Relaxed point defects in CaPt5 (P6/mmm)

Each is one defect in a periodic cell, named by the atoms that it adds and removes. Nearby atoms may have rearranged, and its site needn't be the most stable one. Unless it was free, the lattice is the bulk crystal's, which may come from another functional.

One interstitial He atom (Ca8HePt40), relaxed in r2SCAN with the lattice free:
49
Lattice="-0.0001 0.0002 -8.8057 -5.3492 -9.2651 0.0001 -5.3492 9.265 -0.0003" pbc="T T T"
He -0.019 0.032 -7.209
Pt -4.006 -6.876 -6.602
Pt -5.368 -4.592 -6.616
Pt -6.697 -2.289 -6.618
Pt -4.038 -2.289 -6.617
Pt -1.38 -2.326 -6.607
Pt -7.994 0.032 -6.607
Pt -2.741 0.032 -6.602
Pt -6.697 2.353 -6.617
Pt -4.038 2.352 -6.616
Pt -1.379 2.389 -6.607
Pt -5.367 4.655 -6.618
Pt -4.007 6.94 -6.601
Ca -2.695 -4.604 -4.463
Ca -5.364 0.032 -4.464
Ca -0.018 0.03 -4.476
Ca -2.694 4.667 -4.463
Pt -5.372 -6.143 -4.413
Pt -5.368 -3.056 -4.407
Pt -8.036 -1.511 -4.413
Pt -2.693 -1.517 -4.413
Pt -8.038 1.574 -4.413
Pt -2.692 1.58 -4.413
Pt -5.368 3.121 -4.407
Pt -5.372 6.204 -4.413
Pt -4.024 -6.907 -2.222
Pt -5.367 -4.6 -2.206
Pt -6.704 -2.286 -2.205
Pt -4.031 -2.285 -2.206
Pt -1.362 -2.296 -2.218
Pt -8.029 0.032 -2.218
Pt -2.704 0.031 -2.223
Pt -6.704 2.349 -2.206
Pt -4.031 2.348 -2.207
Pt -1.362 2.359 -2.217
Pt -5.367 4.663 -2.205
Pt -4.025 6.971 -2.224
Ca -0.019 0.032 -0.544
Pt -5.364 -6.165 -0.004
Ca -2.691 -4.599 -0.022
Pt -5.366 -3.058 -0.011
Pt -8.063 -1.506 -0.004
Pt -2.677 -1.5 -0.004
Ca -5.37 0.031 -0.022
Pt -8.061 1.569 -0.005
Pt -2.678 1.563 -0.005
Pt -5.367 3.118 -0.011
Ca -2.691 4.662 -0.022
Pt -5.363 6.23 -0.005
